Relaxed structures from a DFT study of Mg in place of Ga paired with Hf in place of Ga at the 180° domain wall on (10-10) in wurtzite GaN

They can include metastable forms and reference structures, such as a clean host or a free molecule. Learned potentials proposed many of the starting structures, and made any amorphous part.

The defect with the wall at one place (Ga106HfMgN108), relaxed in r2SCAN+rVV10:
216
Lattice="10.3488 0 0 0 9.5308 0 0.0003 1.5883 24.8542" pbc="T T T"
N 2.852 2.294 0.972
Ga 4.831 2.295 0.977
N 8.026 2.295 0.975
Ga 10.005 2.294 0.981
N 2.852 5.471 0.974
Ga 4.832 5.471 0.98
N 8.024 5.471 0.979
Ga 10.004 5.47 0.988
N 2.852 8.649 0.973
Ga 4.831 8.649 0.978
N 8.025 8.648 0.976
Ga 10.005 8.65 0.982
Ga 2.224 0.706 1.844
Ga 7.397 0.706 1.846
Ga 2.224 3.882 1.845
Ga 7.397 3.882 1.848
Ga 2.224 7.06 1.845
Ga 7.397 7.06 1.847
N 0.284 0.707 1.868
N 5.458 0.706 1.865
N 0.284 3.881 1.87
N 5.457 3.882 1.866
N 0.284 7.061 1.868
N 5.457 7.06 1.866
N 2.862 0.706 3.692
Ga 4.808 0.706 3.699
N 8.036 0.706 3.693
Ga 9.982 0.706 3.698
N 2.862 3.882 3.693
Ga 4.808 3.882 3.7
N 8.036 3.881 3.695
Ga 9.982 3.881 3.701
N 2.862 7.059 3.692
Ga 4.808 7.059 3.699
N 8.036 7.059 3.694
Ga 9.982 7.059 3.699
N 0.275 2.293 4.609
Ga 2.221 2.293 4.593
N 5.449 2.294 4.609
Ga 7.395 2.293 4.595
N 0.275 5.47 4.606
Ga 2.22 5.47 4.592
N 5.449 5.47 4.608
Ga 7.395 5.47 4.594
N 0.275 8.648 4.604
Ga 2.221 8.648 4.591
N 5.449 8.648 4.607
Ga 7.394 8.648 4.593
N 2.872 2.293 6.435
Ga 4.811 2.293 6.448
N 8.045 2.293 6.437
Ga 9.985 2.292 6.445
N 2.872 5.469 6.433
Ga 4.812 5.47 6.447
N 8.045 5.47 6.436
Ga 9.985 5.47 6.443
N 2.873 8.647 6.432
Ga 4.812 8.648 6.446
N 8.045 8.647 6.434
Ga 9.985 8.647 6.439
N 0.267 0.702 7.318
Ga 2.246 0.704 7.312
N 5.437 0.704 7.328
Ga 7.416 0.704 7.314
N 0.265 3.881 7.321
Ga 2.244 3.881 7.312
N 5.438 3.882 7.33
Ga 7.417 3.881 7.315
N 0.268 7.06 7.315
Ga 2.247 7.059 7.309
N 5.437 7.059 7.327
Ga 7.416 7.06 7.313
Ga 0.331 7.066 9.246
Ga 0.331 0.694 9.251
N 2.31 0.702 9.258
Ga 5.505 0.702 9.266
N 7.483 0.701 9.259
Ga 0.33 3.88 9.255
N 2.309 3.881 9.259
Ga 5.506 3.881 9.268
N 7.486 3.881 9.261
N 2.311 7.059 9.256
Ga 5.505 7.06 9.264
N 7.483 7.061 9.256
Ga 2.94 2.29 10.129
Ga 8.11 2.288 10.13
N 10.051 2.284 10.126
Ga 2.941 5.472 10.128
Ga 8.11 5.474 10.128
N 10.051 5.479 10.125
Ga 2.94 8.645 10.137
Ga 8.11 8.646 10.137
N 10.052 8.642 10.147
N 4.879 2.292 10.154
N 4.879 5.471 10.153
N 4.879 8.646 10.156
Ga 0.36 2.26 11.941
Ga 0.363 5.499 11.937
N 2.305 2.292 11.98
Ga 5.531 2.282 11.987
N 7.475 2.281 11.976
N 2.307 5.47 11.98
Ga 5.531 5.481 11.986
N 7.474 5.482 11.973
Ga 0.359 8.64 11.979
N 2.302 8.644 11.981
Ga 5.532 8.646 11.991
N 7.478 8.645 11.982
N 10.035 3.884 12.788
Ga 2.975 3.88 12.873
N 4.913 3.883 12.898
Ga 8.071 3.882 12.866
Ga 2.94 7.061 12.903
N 4.888 7.06 12.905
Ga 8.112 7.062 12.903
N 10.067 7.052 12.904
Ga 2.94 10.23 12.902
N 4.887 10.233 12.901
Ga 8.116 10.23 12.902
N 10.068 10.225 12.884
Hf 0.321 3.892 14.733
N 2.369 3.88 14.735
Ga 5.541 3.885 14.745
N 7.512 3.894 14.733
Ga 0.357 7.102 14.75
N 2.304 7.057 14.738
Ga 5.525 7.07 14.744
N 7.471 7.072 14.732
Ga 0.355 10.206 14.733
N 2.307 10.237 14.735
Ga 5.528 10.226 14.74
N 7.469 10.223 14.728
N 10.008 2.233 15.605
Ga 2.986 2.267 15.695
N 4.931 2.292 15.652
Ga 8.075 2.266 15.677
Ga 2.972 5.494 15.685
N 4.909 5.475 15.662
Ga 8.066 5.506 15.69
N 10.027 5.555 15.716
N 4.883 8.648 15.662
Ga 2.936 8.651 15.673
Ga 8.111 8.652 15.672
N 10.061 8.653 15.668
Mg 0.337 2.27 17.55
N 2.376 2.296 17.49
Ga 5.526 2.294 17.518
N 7.478 2.295 17.511
N 2.303 5.476 17.497
Ga 5.522 5.476 17.52
N 7.461 5.482 17.51
N 2.299 8.649 17.497
Ga 5.524 8.649 17.507
N 7.465 8.644 17.493
Ga 0.344 8.66 17.531
Ga 0.348 5.492 17.575
Ga 2.94 3.87 18.415
N 4.896 3.89 18.424
Ga 8.124 3.894 18.433
Ga 2.934 7.068 18.426
N 4.881 7.064 18.422
Ga 8.116 7.069 18.428
N 10.06 7.076 18.442
Ga 2.94 10.249 18.417
N 4.897 10.23 18.424
Ga 8.121 10.223 18.437
N 10.035 3.953 18.459
N 10.026 10.157 18.481
Ga 0.338 3.894 20.257
N 2.296 3.887 20.252
Ga 5.522 3.885 20.262
N 7.465 3.885 20.264
Ga 0.341 7.068 20.279
N 2.294 7.062 20.257
Ga 5.521 7.063 20.261
N 7.471 7.063 20.259
Ga 0.337 10.223 20.265
N 2.297 10.235 20.255
Ga 5.52 10.236 20.263
N 7.462 10.236 20.268
Ga 2.933 2.296 21.159
N 4.88 2.296 21.172
Ga 8.117 2.295 21.164
N 10.061 2.296 21.178
Ga 2.938 5.471 21.162
N 4.884 5.475 21.174
Ga 8.119 5.472 21.167
N 10.061 5.48 21.196
N 4.883 8.647 21.176
N 10.059 8.643 21.209
Ga 2.938 8.652 21.165
Ga 8.118 8.652 21.172
Ga 0.348 2.296 23.014
N 2.289 2.295 23.001
Ga 5.524 2.295 23.011
N 7.464 2.295 23.004
Ga 0.35 5.474 23.025
N 2.291 5.473 23.003
Ga 5.524 5.473 23.014
N 7.464 5.474 23.005
Ga 0.351 8.647 23.033
N 2.291 8.648 23.006
Ga 5.524 8.649 23.016
N 7.463 8.648 23.009
Ga 2.919 3.883 23.881
N 4.898 3.884 23.893
Ga 8.094 3.884 23.884
N 10.072 3.883 23.9
Ga 2.921 7.06 23.884
N 4.898 7.06 23.896
Ga 8.095 7.06 23.888
N 10.074 7.059 23.912
Ga 2.919 10.239 23.882
N 4.897 10.238 23.894
Ga 8.094 10.238 23.885
N 10.073 10.24 23.902

The defect with the wall at one place (Ga106HfMgN108), relaxed in r2SCAN+rVV10:
216
Lattice="10.3488 0 0 0 9.5308 0 0.0003 1.5883 24.8542" pbc="T T T"
N 2.862 2.295 0.961
Ga 4.839 2.294 0.968
N 8.034 2.294 0.96
Ga 10.013 2.299 0.95
N 2.862 5.466 0.963
Ga 4.84 5.467 0.97
N 8.034 5.466 0.962
Ga 10.014 5.459 0.955
N 2.859 8.646 0.965
Ga 4.838 8.646 0.972
N 8.035 8.646 0.963
Ga 10.014 8.645 0.959
N 0.294 0.713 1.83
Ga 2.235 0.708 1.832
Ga 7.404 0.706 1.832
Ga 2.234 3.88 1.842
Ga 7.405 3.88 1.841
N 0.294 7.048 1.83
Ga 2.235 7.053 1.834
Ga 7.405 7.055 1.834
N 5.466 0.705 1.857
N 0.293 3.876 1.851
N 5.466 3.88 1.861
N 5.466 7.057 1.858
Ga 9.981 0.733 3.642
Ga 9.985 7.025 3.645
N 2.871 0.716 3.678
Ga 4.814 0.715 3.69
N 8.038 0.704 3.684
N 2.866 3.879 3.686
Ga 4.813 3.88 3.696
N 8.042 3.878 3.686
Ga 9.986 3.874 3.683
N 2.87 7.046 3.68
Ga 4.814 7.047 3.692
N 8.04 7.057 3.685
N 0.308 8.649 4.493
N 0.277 2.287 4.609
Ga 2.233 2.296 4.608
N 5.457 2.294 4.609
Ga 7.404 2.295 4.607
N 0.276 5.459 4.589
Ga 2.229 5.464 4.607
N 5.457 5.466 4.606
Ga 7.405 5.465 4.607
Ga 2.274 8.647 4.571
N 5.431 8.647 4.603
Ga 7.37 8.645 4.578
N 2.873 2.306 6.437
Ga 4.82 2.304 6.449
N 8.041 2.291 6.443
Ga 9.988 5.44 6.438
N 2.875 5.457 6.433
Ga 4.816 5.46 6.444
N 8.037 5.471 6.44
N 7.975 8.644 6.44
N 2.832 8.659 6.439
Hf 10.023 8.657 6.439
Ga 9.988 2.337 6.455
Ga 4.803 8.65 6.45
N 0.335 6.997 7.311
Ga 2.277 0.74 7.396
N 5.435 0.709 7.367
Ga 7.372 0.729 7.39
N 0.317 0.79 7.422
N 0.283 3.887 7.373
Ga 2.233 3.886 7.377
N 5.462 3.882 7.366
Ga 7.408 3.885 7.378
Ga 2.269 7.031 7.382
Ga 7.358 7.031 7.4
N 5.413 7.057 7.357
N 2.883 0.716 9.215
Ga 4.822 0.71 9.225
N 8.041 0.71 9.202
N 2.879 3.878 9.198
Ga 4.821 3.883 9.211
N 8.045 3.884 9.202
Ga 10 3.894 9.236
N 2.866 7.059 9.215
Ga 4.817 7.059 9.223
N 7.968 7.061 9.195
Ga 9.996 0.727 9.28
Mg 10.006 7.035 9.255
N 0.284 2.311 10.147
Ga 2.228 2.303 10.133
N 5.463 2.298 10.126
Ga 7.41 2.302 10.13
Ga 2.223 5.457 10.142
N 5.447 5.464 10.128
Ga 7.404 5.483 10.122
Ga 7.403 8.634 10.12
Ga 2.219 8.659 10.137
N 5.447 8.655 10.128
N 0.318 5.391 10.186
N 0.308 8.718 10.164
N 2.873 2.297 11.963
Ga 4.822 2.297 11.966
N 8.05 2.296 11.961
Ga 10.003 2.302 11.983
N 2.882 5.471 11.972
Ga 4.824 5.47 11.967
N 8.047 5.469 11.96
Ga 10.006 5.457 11.97
N 2.878 8.65 11.968
Ga 4.822 8.65 11.967
N 8.048 8.652 11.957
Ga 10.006 8.659 11.962
N 0.285 3.877 12.913
Ga 2.226 3.886 12.876
N 5.461 3.881 12.88
Ga 7.406 3.886 12.869
N 0.283 7.061 12.882
Ga 2.227 7.06 12.868
N 5.464 7.061 12.876
Ga 7.411 7.061 12.863
N 0.283 10.245 12.9
Ga 2.225 10.237 12.871
N 5.46 10.24 12.878
Ga 7.406 10.236 12.866
N 2.882 3.882 14.713
Ga 4.82 3.883 14.72
N 8.053 3.883 14.709
Ga 9.993 3.881 14.737
N 2.881 7.06 14.708
Ga 4.821 7.06 14.715
N 8.055 7.06 14.705
Ga 9.996 7.061 14.717
N 2.881 10.239 14.709
Ga 4.82 10.238 14.718
N 8.053 10.238 14.706
Ga 9.994 10.239 14.729
N 0.27 2.293 15.615
Ga 2.249 2.294 15.592
N 5.446 2.294 15.6
Ga 7.424 2.294 15.587
N 0.272 5.475 15.606
Ga 2.251 5.472 15.589
N 5.447 5.473 15.598
Ga 7.425 5.473 15.585
N 0.272 8.648 15.604
Ga 2.251 8.649 15.587
N 5.447 8.649 15.597
Ga 7.425 8.648 15.584
Ga 0.34 2.293 17.546
N 2.32 2.293 17.537
Ga 5.513 2.293 17.537
N 7.492 2.293 17.532
Ga 0.34 5.472 17.54
N 2.319 5.471 17.534
Ga 5.513 5.471 17.535
N 7.492 5.471 17.53
Ga 0.339 8.647 17.538
N 2.319 8.648 17.532
Ga 5.513 8.648 17.535
N 7.492 8.648 17.529
Ga 2.947 3.883 18.405
N 4.887 3.883 18.424
Ga 8.12 3.882 18.402
N 10.06 3.883 18.426
Ga 2.947 7.06 18.404
N 4.887 7.06 18.423
Ga 8.12 7.06 18.402
N 10.06 7.06 18.425
Ga 2.947 10.235 18.405
N 4.887 10.235 18.424
Ga 8.12 10.235 18.403
N 10.06 10.234 18.427
N 7.482 3.881 20.25
N 7.482 7.059 20.249
Ga 0.362 3.882 20.257
N 2.308 3.881 20.252
Ga 5.537 3.882 20.257
Ga 0.362 7.059 20.256
N 2.308 7.059 20.251
Ga 5.536 7.059 20.256
Ga 0.362 10.234 20.258
N 2.308 10.235 20.253
Ga 5.537 10.235 20.257
N 7.482 10.235 20.25
Ga 8.124 2.293 21.15
Ga 8.123 5.47 21.149
Ga 2.95 2.293 21.152
N 4.895 2.293 21.166
N 10.07 2.293 21.164
Ga 2.95 5.47 21.15
N 4.896 5.47 21.165
N 10.069 5.471 21.162
Ga 2.95 8.647 21.153
N 4.896 8.647 21.167
Ga 8.124 8.647 21.151
N 10.07 8.646 21.166
Ga 0.359 2.292 23.001
N 2.299 2.292 22.994
Ga 5.533 2.292 23.005
N 7.472 2.292 22.991
Ga 0.36 5.47 22.997
N 2.299 5.47 22.992
Ga 5.533 5.47 23.004
N 7.472 5.47 22.99
Ga 0.36 8.646 23.003
N 2.299 8.646 22.995
Ga 5.533 8.647 23.006
N 7.472 8.646 22.992
Ga 2.928 3.882 23.871
N 4.907 3.881 23.885
Ga 8.097 3.881 23.868
N 10.077 3.883 23.873
Ga 2.928 7.057 23.873
N 4.907 7.058 23.886
Ga 8.098 7.057 23.87
N 10.078 7.055 23.876
Ga 2.927 10.235 23.873
N 4.906 10.235 23.888
Ga 8.1 10.235 23.871
N 10.079 10.235 23.88

The defect with the wall at one place (Ga106HfMgN108), relaxed in r2SCAN+rVV10:
216
Lattice="10.3488 0 0 0 9.5308 0 0.0003 1.5883 24.8542" pbc="T T T"
N 2.856 2.294 0.968
Ga 4.835 2.294 0.973
N 8.03 2.294 0.97
Ga 10.009 2.293 0.974
N 2.856 5.471 0.968
Ga 4.835 5.471 0.972
N 8.029 5.471 0.969
Ga 10.009 5.471 0.973
N 2.856 8.648 0.967
Ga 4.835 8.649 0.972
N 8.03 8.649 0.969
Ga 10.009 8.649 0.972
Ga 2.228 0.705 1.839
Ga 7.401 0.705 1.841
Ga 2.228 3.882 1.839
Ga 7.401 3.882 1.84
Ga 2.228 7.06 1.837
Ga 7.401 7.06 1.839
N 0.288 0.705 1.86
N 5.462 0.706 1.861
N 0.288 3.882 1.858
N 5.462 3.883 1.86
N 0.289 7.06 1.855
N 5.462 7.06 1.859
N 2.866 0.705 3.687
Ga 4.812 0.705 3.694
N 8.04 0.705 3.689
Ga 9.986 0.704 3.691
N 2.866 3.882 3.686
Ga 4.812 3.882 3.693
N 8.04 3.882 3.688
Ga 9.986 3.882 3.689
N 2.866 7.059 3.684
Ga 4.812 7.059 3.692
N 8.04 7.059 3.685
Ga 9.985 7.059 3.685
N 0.278 2.293 4.597
Ga 2.224 2.293 4.585
N 5.454 2.294 4.602
Ga 7.399 2.293 4.589
N 0.279 5.473 4.591
Ga 2.225 5.472 4.585
N 5.452 5.471 4.601
Ga 7.398 5.472 4.586
N 0.279 8.644 4.595
Ga 2.225 8.646 4.586
N 5.452 8.647 4.602
Ga 7.398 8.646 4.588
N 2.877 2.292 6.427
Ga 4.817 2.293 6.441
N 8.049 2.293 6.434
Ga 9.988 2.293 6.434
N 2.877 5.473 6.426
Ga 4.816 5.473 6.44
N 8.048 5.472 6.427
Ga 9.987 5.476 6.425
N 2.876 8.643 6.428
Ga 4.816 8.644 6.442
N 8.048 8.645 6.429
Ga 9.987 8.638 6.429
N 0.275 0.697 7.294
Ga 2.255 0.703 7.303
N 5.439 0.704 7.323
Ga 7.418 0.701 7.309
N 0.277 3.889 7.293
Ga 2.257 3.884 7.301
N 5.438 3.883 7.322
Ga 7.417 3.886 7.307
N 0.268 7.055 7.316
Ga 2.248 7.058 7.312
N 5.441 7.058 7.326
Ga 7.42 7.058 7.316
Ga 0.324 0.67 9.215
Ga 0.329 3.913 9.212
N 2.307 0.705 9.254
Ga 5.505 0.694 9.263
N 7.48 0.692 9.254
N 2.31 3.881 9.253
Ga 5.505 3.893 9.261
N 7.48 3.895 9.251
Ga 0.329 7.052 9.255
N 2.307 7.056 9.256
Ga 5.504 7.058 9.267
N 7.484 7.057 9.258
N 10.02 2.296 10.032
Ga 2.97 2.292 10.11
N 4.9 2.295 10.149
Ga 8.067 2.294 10.107
Ga 2.935 5.472 10.143
Ga 8.107 5.474 10.147
Ga 2.935 8.643 10.142
Ga 8.11 8.64 10.146
N 10.053 8.636 10.138
N 4.874 5.472 10.157
N 10.053 5.465 10.159
N 4.873 8.645 10.153
Hf 0.318 2.304 11.98
N 2.363 2.291 11.982
Ga 5.54 2.297 11.999
N 7.508 2.306 11.982
Ga 0.356 5.514 12.006
N 2.3 5.468 11.986
Ga 5.523 5.482 11.999
N 7.467 5.484 11.982
Ga 0.355 8.618 11.988
N 2.303 8.649 11.982
Ga 5.526 8.638 11.994
N 7.465 8.635 11.978
Ga 2.965 3.906 12.932
N 4.904 3.886 12.91
Ga 8.061 3.917 12.938
Ga 2.93 7.063 12.92
N 4.877 7.06 12.91
Ga 8.105 7.064 12.92
N 10.056 7.065 12.917
Ga 2.98 10.21 12.941
N 4.926 10.235 12.9
Ga 8.07 10.21 12.924
N 10.005 10.177 12.852
N 10.023 3.965 12.964
N 2.299 3.888 14.745
N 2.295 7.061 14.745
N 7.461 7.056 14.742
N 2.372 10.239 14.738
Ga 0.345 3.904 14.825
Ga 5.519 3.888 14.769
N 7.456 3.894 14.759
Ga 0.34 7.072 14.781
Ga 5.519 7.06 14.756
Mg 0.334 10.213 14.798
Ga 5.523 10.237 14.767
N 7.474 10.237 14.759
Ga 2.936 2.281 15.664
N 4.892 2.302 15.672
Ga 8.12 2.306 15.682
N 10.031 2.365 15.708
Ga 2.929 5.48 15.675
N 4.876 5.476 15.67
Ga 8.111 5.48 15.677
N 10.055 5.488 15.69
N 4.892 8.642 15.672
Ga 8.117 8.635 15.686
N 10.022 8.57 15.729
Ga 2.935 8.661 15.666
Ga 0.335 2.306 17.504
N 2.293 2.299 17.501
Ga 5.519 2.297 17.509
N 7.462 2.297 17.512
Ga 0.338 5.48 17.525
N 2.29 5.474 17.505
Ga 5.519 5.474 17.508
N 7.467 5.475 17.507
Ga 0.335 8.636 17.512
N 2.293 8.647 17.504
Ga 5.517 8.648 17.509
N 7.458 8.648 17.516
Ga 2.93 3.883 18.416
N 4.879 3.887 18.421
Ga 8.111 3.884 18.421
N 10.056 3.892 18.444
Ga 2.93 7.063 18.419
N 4.878 7.059 18.424
Ga 8.11 7.064 18.426
Ga 2.926 10.239 18.414
N 4.876 10.239 18.42
Ga 8.109 10.238 18.418
N 10.056 10.239 18.426
N 10.054 7.055 18.456
Ga 0.346 3.886 20.265
N 2.297 3.885 20.256
Ga 5.52 3.885 20.254
N 7.469 3.885 20.257
Ga 0.346 7.059 20.272
N 2.297 7.06 20.259
Ga 5.52 7.061 20.256
N 7.468 7.06 20.261
Ga 0.344 10.238 20.254
N 2.295 10.238 20.254
Ga 5.52 10.238 20.251
N 7.469 10.238 20.257
Ga 2.94 2.295 21.157
N 4.885 2.295 21.169
Ga 8.115 2.296 21.159
N 10.059 2.295 21.175
Ga 2.941 5.472 21.16
N 4.886 5.472 21.172
Ga 8.115 5.472 21.163
N 10.059 5.471 21.187
Ga 2.94 8.651 21.158
N 4.885 8.65 21.17
Ga 8.115 8.65 21.16
N 10.059 8.652 21.178
Ga 0.351 2.295 23.01
N 2.291 2.295 22.998
Ga 5.526 2.295 23.007
N 7.465 2.295 22.999
Ga 0.352 5.471 23.017
N 2.292 5.471 23.001
Ga 5.526 5.472 23.009
N 7.465 5.471 23.002
N 2.291 8.649 22.999
Ga 5.526 8.649 23.007
N 7.465 8.649 23
Ga 0.351 8.65 23.012
Ga 2.922 3.882 23.878
N 4.9 3.883 23.89
Ga 8.095 3.883 23.879
N 10.074 3.881 23.894
Ga 2.922 7.061 23.877
N 4.9 7.061 23.889
Ga 8.095 7.06 23.878
N 10.074 7.061 23.893
Ga 2.921 10.238 23.876
N 4.9 10.238 23.889
Ga 8.095 10.238 23.878
N 10.074 10.238 23.892

The defect with the wall at one place (Ga106HfMgN108), relaxed in r2SCAN+rVV10:
216
Lattice="10.3488 0 0 0 9.5308 0 0.0003 1.5883 24.8542" pbc="T T T"
N 2.856 2.294 0.969
Ga 4.835 2.294 0.972
N 8.029 2.294 0.97
Ga 10.008 2.293 0.973
N 2.856 5.471 0.968
Ga 4.834 5.471 0.972
N 8.029 5.471 0.969
Ga 10.008 5.471 0.971
N 2.856 8.649 0.968
Ga 4.835 8.649 0.972
N 8.029 8.648 0.969
Ga 10.009 8.649 0.97
Ga 2.228 0.705 1.841
Ga 7.402 0.705 1.841
Ga 2.228 3.882 1.84
Ga 7.401 3.882 1.841
Ga 2.228 7.06 1.839
Ga 7.401 7.06 1.839
N 0.288 0.705 1.859
N 5.462 0.706 1.861
N 0.288 3.882 1.857
N 5.462 3.883 1.86
N 0.289 7.06 1.853
N 5.462 7.06 1.859
N 2.866 0.705 3.688
Ga 4.811 0.705 3.692
N 8.039 0.704 3.688
Ga 9.985 0.704 3.687
N 2.865 3.881 3.687
Ga 4.81 3.882 3.691
N 8.039 3.882 3.687
Ga 9.984 3.882 3.686
N 2.866 7.059 3.685
Ga 4.811 7.059 3.691
N 8.039 7.059 3.685
Ga 9.984 7.059 3.679
N 0.279 2.293 4.594
Ga 2.228 2.293 4.592
N 5.453 2.293 4.604
Ga 7.402 2.293 4.594
N 0.28 5.473 4.588
Ga 2.229 5.471 4.591
N 5.452 5.47 4.602
Ga 7.401 5.471 4.592
N 0.28 8.643 4.591
Ga 2.229 8.645 4.592
N 5.453 8.647 4.603
Ga 7.401 8.646 4.593
N 2.866 2.292 6.434
Ga 4.815 2.292 6.436
N 8.04 2.293 6.435
Ga 9.989 2.291 6.422
N 2.868 5.472 6.431
Ga 4.816 5.471 6.435
N 8.039 5.471 6.431
Ga 9.987 5.478 6.412
N 2.868 8.643 6.433
Ga 4.817 8.645 6.436
N 8.04 8.644 6.433
Ga 9.988 8.635 6.417
N 0.281 0.693 7.317
Ga 2.227 0.7 7.331
Ga 7.395 0.702 7.335
N 0.282 3.892 7.316
Ga 2.228 3.885 7.331
Ga 7.393 3.884 7.333
N 0.277 7.053 7.343
Ga 2.223 7.056 7.339
Ga 7.398 7.058 7.342
N 5.451 0.705 7.352
N 5.449 3.881 7.352
N 5.453 7.057 7.352
Ga 9.982 0.663 9.137
Ga 9.98 3.916 9.131
N 2.879 0.701 9.175
Ga 4.826 0.702 9.197
N 8.048 0.698 9.175
N 2.878 3.886 9.176
Ga 4.825 3.884 9.196
N 8.047 3.889 9.171
N 2.875 7.054 9.176
Ga 4.816 7.057 9.193
N 8.05 7.057 9.18
Ga 9.99 7.052 9.186
N 0.262 2.292 9.952
Ga 2.277 2.292 10.033
N 5.455 2.294 10.081
Ga 7.43 2.294 10.057
N 0.269 5.463 10.079
Ga 2.251 5.472 10.072
N 5.438 5.471 10.079
Ga 7.417 5.473 10.073
N 0.279 8.637 10.057
Ga 2.257 8.64 10.068
N 5.437 8.644 10.075
Ga 7.418 8.642 10.073
Hf 0.254 2.305 11.992
N 2.322 2.294 12.002
Ga 5.534 2.299 12.025
N 7.559 2.308 12.005
Ga 0.335 5.518 12.034
N 2.312 5.472 12.012
Ga 5.497 5.481 12.026
N 7.473 5.486 12.01
Ga 0.334 8.613 12.013
N 2.317 8.649 12.005
Ga 5.499 8.64 12.023
N 7.467 8.635 12.009
Ga 2.952 3.902 12.921
N 4.889 3.88 12.91
Ga 8.068 3.929 12.941
Ga 2.931 7.065 12.914
N 4.868 7.061 12.915
Ga 8.105 7.065 12.914
N 10.046 7.066 12.923
Ga 2.966 10.217 12.93
N 4.91 10.244 12.9
Ga 8.075 10.201 12.925
N 10 10.157 12.862
N 10.019 3.986 12.978
N 2.3 3.889 14.745
N 2.293 7.063 14.745
N 7.461 7.057 14.743
N 2.373 10.24 14.736
Ga 0.348 3.908 14.832
Ga 5.516 3.888 14.774
N 7.452 3.896 14.76
Ga 0.34 7.073 14.789
Ga 5.522 7.062 14.763
Mg 0.338 10.212 14.803
Ga 5.519 10.239 14.771
N 7.469 10.239 14.76
Ga 2.932 2.282 15.663
N 4.889 2.304 15.673
Ga 8.116 2.308 15.68
N 10.028 2.366 15.705
Ga 2.926 5.482 15.673
N 4.874 5.477 15.67
Ga 8.108 5.482 15.678
N 10.053 5.49 15.695
N 4.89 8.643 15.671
Ga 8.113 8.636 15.686
N 10.019 8.571 15.732
Ga 2.932 8.663 15.663
Ga 0.333 2.307 17.503
N 2.29 2.3 17.501
Ga 5.518 2.298 17.51
N 7.46 2.298 17.513
Ga 0.337 5.482 17.528
N 2.289 5.475 17.505
Ga 5.517 5.475 17.509
N 7.465 5.476 17.508
Ga 0.333 8.637 17.514
N 2.292 8.649 17.503
Ga 5.515 8.65 17.51
N 7.456 8.65 17.517
Ga 2.928 3.884 18.416
N 4.877 3.888 18.422
Ga 8.109 3.885 18.421
N 10.055 3.893 18.444
Ga 2.928 7.065 18.419
N 4.877 7.061 18.424
Ga 8.108 7.065 18.426
Ga 2.924 10.24 18.413
N 4.874 10.24 18.42
Ga 8.107 10.239 18.418
N 10.054 10.241 18.426
N 10.053 7.056 18.457
Ga 0.345 3.887 20.265
N 2.295 3.885 20.256
Ga 5.519 3.886 20.254
N 7.467 3.886 20.258
Ga 0.345 7.06 20.273
N 2.296 7.061 20.259
Ga 5.518 7.061 20.256
N 7.466 7.061 20.261
Ga 0.343 10.24 20.254
N 2.293 10.239 20.254
Ga 5.518 10.239 20.251
N 7.468 10.239 20.257
Ga 2.939 2.296 21.157
N 4.884 2.296 21.169
Ga 8.114 2.296 21.159
N 10.058 2.296 21.175
Ga 2.94 5.473 21.16
N 4.884 5.473 21.172
Ga 8.114 5.473 21.163
N 10.058 5.471 21.186
Ga 2.939 8.652 21.158
N 4.884 8.651 21.17
Ga 8.113 8.651 21.16
N 10.058 8.653 21.178
Ga 0.35 2.295 23.01
N 2.291 2.295 22.998
Ga 5.525 2.296 23.007
N 7.464 2.296 22.999
Ga 0.351 5.471 23.017
N 2.291 5.472 23.001
Ga 5.525 5.472 23.009
N 7.464 5.472 23.002
N 2.291 8.65 22.999
Ga 5.525 8.65 23.007
N 7.464 8.649 23
Ga 0.35 8.651 23.012
Ga 2.921 3.883 23.878
N 4.899 3.883 23.89
Ga 8.095 3.883 23.879
N 10.073 3.882 23.893
Ga 2.921 7.061 23.877
N 4.899 7.061 23.889
Ga 8.094 7.061 23.878
N 10.073 7.062 23.891
Ga 2.921 10.238 23.877
N 4.899 10.238 23.889
Ga 8.094 10.238 23.878
N 10.073 10.239 23.891
